Relaxed structures: Fm-3m Cu(100) on I-42d ZnGeAs2(100)

10 cells of Cu(100) on 1 of ZnGeAs2(100), with [01-3] along [010]; the film is strained by +0.2% and −1.1% in the plane and +0.7% along its normal. The learned potential PET-MAD placed the film on the substrate, for up to three pairs of terminations. DFT then relaxed up to 6 Å on each side of the interface, with the rest of the substrate held and the rest of the film rigid, and the same atoms of each slab alone.

The interface (As32Cu70Ge16Zn16), relaxed in r2SCAN+rVV10:
134
Lattice="5.655 0 0 0 11.166 0 0 0 48" pbc="T T F"
Ge 5.215 6.124 6.795
Zn 0.009 0.007 8.3
As 1.708 1.556 8.439
As 4.008 9.549 8.598
As 4.843 4.76 8.711
As 0.979 6.553 8.758
Ge 2.759 0.016 10.018
Zn 0.159 2.689 9.977
Zn 2.913 5.554 10.063
Ge 5.576 8.371 10.098
As 4.245 1.413 11.43
As 1.444 4.167 11.471
As 4.203 6.988 11.541
As 1.402 9.747 11.481
Zn 0 0 12.888
Ge 2.828 2.792 12.888
Ge 0 5.583 12.888
Zn 2.828 8.374 12.888
As 1.417 1.396 14.301
As 4.241 4.187 14.298
As 1.41 6.979 14.301
As 4.241 9.77 14.305
Ge 2.828 0 15.715
Zn 0 2.792 15.715
Zn 2.828 5.583 15.715
Ge 0 8.374 15.715
As 4.238 1.396 17.129
As 1.414 4.187 17.132
As 4.245 6.979 17.129
As 1.414 9.77 17.125
Zn 0 0 18.543
Ge 2.828 2.792 18.543
Ge 0 5.583 18.543
Zn 2.828 8.374 18.543
As 1.417 1.396 19.956
As 4.241 4.187 19.953
As 1.41 6.979 19.956
As 4.241 9.77 19.96
Ge 2.828 0 21.37
Zn 0 2.792 21.37
Zn 2.828 5.583 21.37
Ge 0 8.374 21.37
As 4.238 1.396 22.784
As 1.414 4.187 22.788
As 4.245 6.979 22.784
As 1.414 9.77 22.78
Zn 2.806 8.347 24.15
Zn 0.003 0.018 24.201
Ge 2.85 2.799 24.194
Ge 5.637 5.573 24.211
As 4.209 9.734 25.536
As 1.449 1.416 25.598
As 1.379 7.015 25.575
As 4.252 4.166 25.675
Zn 2.768 5.622 26.977
Ge 5.595 8.396 27.01
Ge 2.868 11.137 26.983
Zn 0.156 2.852 27.107
As 4.403 1.264 28.411
As 4.406 6.782 28.42
As 1.119 10.087 28.501
As 1.256 4.675 28.77
Zn 2.426 8.07 28.909
Ge 2.222 2.362 29.013
Cu 5.078 10.868 30.418
Cu 5.142 5.359 30.47
Cu 2.9 4.192 30.604
Cu 0.62 8.661 30.642
Cu 2.832 9.82 30.65
Cu 1.629 0.823 30.711
Cu 3.985 1.908 30.7
Cu 0.515 3.095 30.68
Cu 1.752 6.412 30.653
Cu 4.04 7.583 30.664
Cu 3.404 0.258 32.433
Cu 5.644 1.391 32.442
Cu 2.279 2.525 32.432
Cu 4.537 3.663 32.393
Cu 1.144 4.771 32.434
Cu 3.457 5.864 32.393
Cu 0.043 6.997 32.42
Cu 2.303 8.101 32.415
Cu 4.56 9.256 32.371
Cu 1.121 10.341 32.437
Cu 1.715 0.846 34.222
Cu 3.969 1.969 34.212
Cu 0.579 3.081 34.205
Cu 2.851 4.208 34.206
Cu 5.116 5.322 34.217
Cu 1.733 6.434 34.215
Cu 3.99 7.557 34.196
Cu 0.585 8.663 34.214
Cu 2.845 9.771 34.216
Cu 5.1 10.892 34.227
Cu 3.414 0.291 36.008
Cu 0.021 1.408 36.008
Cu 2.283 2.524 36.008
Cu 4.545 3.641 36.008
Cu 1.151 4.758 36.008
Cu 3.414 5.874 36.008
Cu 0.021 6.991 36.008
Cu 2.283 8.107 36.008
Cu 4.545 9.224 36.008
Cu 1.151 10.341 36.008
Cu 1.717 0.849 37.773
Cu 3.979 1.966 37.773
Cu 0.586 3.082 37.773
Cu 2.848 4.199 37.773
Cu 5.11 5.315 37.773
Cu 1.717 6.432 37.773
Cu 3.979 7.549 37.773
Cu 0.586 8.665 37.773
Cu 2.848 9.782 37.773
Cu 5.11 10.898 37.773
Cu 3.411 0.293 39.56
Cu 0.018 1.409 39.56
Cu 2.28 2.526 39.56
Cu 4.542 3.643 39.56
Cu 1.149 4.759 39.56
Cu 3.411 5.876 39.56
Cu 0.018 6.992 39.56
Cu 2.28 8.109 39.56
Cu 4.542 9.226 39.56
Cu 1.149 10.342 39.56
Cu 1.715 0.852 41.289
Cu 3.977 1.969 41.289
Cu 0.584 3.085 41.289
Cu 2.846 4.202 41.289
Cu 5.108 5.319 41.289
Cu 1.715 6.435 41.289
Cu 3.977 7.552 41.289
Cu 0.584 8.668 41.289
Cu 2.846 9.785 41.289
Cu 5.108 10.902 41.289

The strained slab of Fm-3m Cu(100) alone (Cu70), relaxed in r2SCAN+rVV10:
70
Lattice="5.655 0 0 0 11.166 0 0 0 24" pbc="T T F"
Cu 1.717 0.851 6.686
Cu 3.98 1.964 6.686
Cu 0.584 3.083 6.686
Cu 2.848 4.197 6.686
Cu 5.109 5.316 6.686
Cu 1.717 6.431 6.686
Cu 3.978 7.55 6.686
Cu 0.587 8.664 6.686
Cu 2.847 9.784 6.686
Cu 5.111 10.898 6.686
Cu 3.414 0.291 8.425
Cu 0.021 1.408 8.425
Cu 2.283 2.524 8.425
Cu 4.544 3.64 8.425
Cu 1.151 4.757 8.424
Cu 3.413 5.873 8.424
Cu 0.02 6.99 8.424
Cu 2.283 8.107 8.424
Cu 4.545 9.224 8.424
Cu 1.152 10.34 8.425
Cu 1.717 0.849 10.214
Cu 3.979 1.966 10.215
Cu 0.586 3.082 10.215
Cu 2.848 4.199 10.214
Cu 5.11 5.316 10.214
Cu 1.717 6.432 10.214
Cu 3.979 7.548 10.214
Cu 0.586 8.665 10.214
Cu 2.849 9.782 10.214
Cu 5.11 10.899 10.214
Cu 3.414 0.29 12.002
Cu 0.021 1.407 12.002
Cu 2.283 2.524 12.002
Cu 4.545 3.64 12.002
Cu 1.152 4.757 12.002
Cu 3.414 5.873 12.002
Cu 0.021 6.99 12.002
Cu 2.283 8.107 12.002
Cu 4.545 9.223 12.002
Cu 1.152 10.34 12.002
Cu 1.718 0.848 13.767
Cu 3.98 1.965 13.767
Cu 0.587 3.081 13.767
Cu 2.849 4.198 13.767
Cu 5.111 5.315 13.767
Cu 1.718 6.431 13.767
Cu 3.98 7.548 13.767
Cu 0.587 8.664 13.767
Cu 2.849 9.781 13.767
Cu 5.111 10.898 13.767
Cu 3.412 0.292 15.554
Cu 0.019 1.409 15.554
Cu 2.281 2.525 15.554
Cu 4.543 3.642 15.554
Cu 1.15 4.758 15.554
Cu 3.412 5.875 15.554
Cu 0.019 6.992 15.554
Cu 2.281 8.108 15.554
Cu 4.543 9.225 15.554
Cu 1.15 10.341 15.554
Cu 1.716 0.851 17.282
Cu 3.978 1.968 17.282
Cu 0.585 3.085 17.282
Cu 2.847 4.201 17.282
Cu 5.109 5.318 17.282
Cu 1.716 6.434 17.282
Cu 3.978 7.551 17.282
Cu 0.585 8.668 17.282
Cu 2.847 9.784 17.282
Cu 5.109 10.901 17.282

The interface (As32Cu70Ge16Zn16), relaxed in r2SCAN+rVV10:
134
Lattice="5.655 0 0 0 11.166 0 0 0 48" pbc="T T F"
As 1.062 0.611 6.975
As 4.942 9.987 7.078
Ge 0.466 8.264 8.548
Ge 2.905 10.941 8.472
Zn 0.352 2.243 8.631
Zn 2.192 6.415 8.826
As 4.122 1.42 9.835
As 1.391 4.216 9.758
As 4.322 7.1 9.812
As 1.526 9.775 10.105
Ge 5.593 5.573 11.24
Zn 5.608 0.058 11.274
Ge 2.806 2.842 11.274
Zn 2.9 8.329 11.367
As 1.417 1.396 12.706
As 4.241 4.187 12.703
As 1.41 6.979 12.706
As 4.241 9.77 12.71
Ge 2.828 0 14.12
Zn 0 2.792 14.12
Zn 2.828 5.583 14.12
Ge 0 8.374 14.12
As 4.238 1.396 15.534
As 1.414 4.187 15.537
As 4.245 6.979 15.534
As 1.414 9.77 15.53
Zn 0 0 16.948
Ge 2.828 2.792 16.948
Ge 0 5.583 16.948
Zn 2.828 8.374 16.948
As 1.417 1.396 18.361
As 4.241 4.187 18.358
As 1.41 6.979 18.361
As 4.241 9.77 18.365
Ge 2.828 0 19.775
Zn 0 2.792 19.775
Zn 2.828 5.583 19.775
Ge 0 8.374 19.775
As 4.238 1.396 21.189
As 1.414 4.187 21.192
As 4.245 6.979 21.189
As 1.414 9.77 21.185
Zn 0 0 22.603
Ge 2.828 2.792 22.603
Ge 0 5.583 22.603
Zn 2.828 8.374 22.603
As 1.394 1.417 23.999
As 4.221 4.207 24.02
As 1.443 6.954 24.038
As 4.29 9.715 23.978
Ge 2.848 11.138 25.295
Zn 5.59 2.802 25.436
Zn 2.855 5.591 25.52
Ge 0.053 8.367 25.451
As 4.132 1.327 26.812
As 1.416 4.098 26.852
As 4.267 7.068 26.945
As 1.47 9.86 26.85
Ge 2.167 2.119 28.2
Ge 0.139 5.623 28.342
Zn 3.589 9.061 28.315
Zn 5.537 0.017 28.364
As 4.351 3.515 28.896
As 1.186 7.947 28.903
Cu 1.592 0.732 30.241
Cu 3.841 10.686 30.3
Cu 5.005 1.738 30.389
Cu 0.408 9.696 30.375
Cu 2.679 2.961 30.48
Cu 0.443 4.013 30.53
Cu 3.841 5.239 30.483
Cu 1.567 6.181 30.469
Cu 4.965 7.449 30.486
Cu 2.745 8.486 30.551
Cu 5.538 0.142 32.175
Cu 3.28 1.216 32.169
Cu 1.037 2.331 32.232
Cu 4.405 3.455 32.248
Cu 2.121 10.237 32.173
Cu 2.136 4.591 32.258
Cu 5.531 5.731 32.283
Cu 3.279 6.83 32.264
Cu 0.996 7.977 32.254
Cu 4.391 9.1 32.26
Cu 1.581 0.691 34.026
Cu 4.977 1.792 34.003
Cu 2.716 2.907 34.019
Cu 0.448 4.027 34.03
Cu 3.837 5.147 34.033
Cu 1.58 6.284 34.034
Cu 4.963 7.405 34.045
Cu 2.693 8.534 34.014
Cu 0.438 9.652 34.007
Cu 3.827 10.757 34.02
Cu 5.533 0.137 35.816
Cu 3.271 1.253 35.816
Cu 1.009 2.37 35.816
Cu 4.402 3.486 35.816
Cu 2.14 4.603 35.816
Cu 5.533 5.72 35.816
Cu 3.271 6.836 35.816
Cu 1.009 7.953 35.816
Cu 4.402 9.069 35.816
Cu 2.14 10.186 35.816
Cu 1.575 0.695 37.581
Cu 4.968 1.812 37.581
Cu 2.706 2.928 37.581
Cu 0.444 4.045 37.581
Cu 3.837 5.162 37.581
Cu 1.575 6.278 37.581
Cu 4.968 7.395 37.581
Cu 2.706 8.511 37.581
Cu 0.444 9.628 37.581
Cu 3.837 10.745 37.581
Cu 5.531 0.135 39.368
Cu 3.269 1.251 39.368
Cu 1.007 2.368 39.368
Cu 4.4 3.485 39.368
Cu 2.138 4.601 39.368
Cu 5.531 5.718 39.368
Cu 3.269 6.834 39.368
Cu 1.007 7.951 39.368
Cu 4.4 9.068 39.368
Cu 2.138 10.184 39.368
Cu 1.573 0.692 41.097
Cu 4.966 1.809 41.097
Cu 2.704 2.925 41.097
Cu 0.442 4.042 41.097
Cu 3.835 5.159 41.097
Cu 1.573 6.275 41.097
Cu 4.966 7.392 41.097
Cu 2.704 8.508 41.097
Cu 0.442 9.625 41.097
Cu 3.835 10.742 41.097
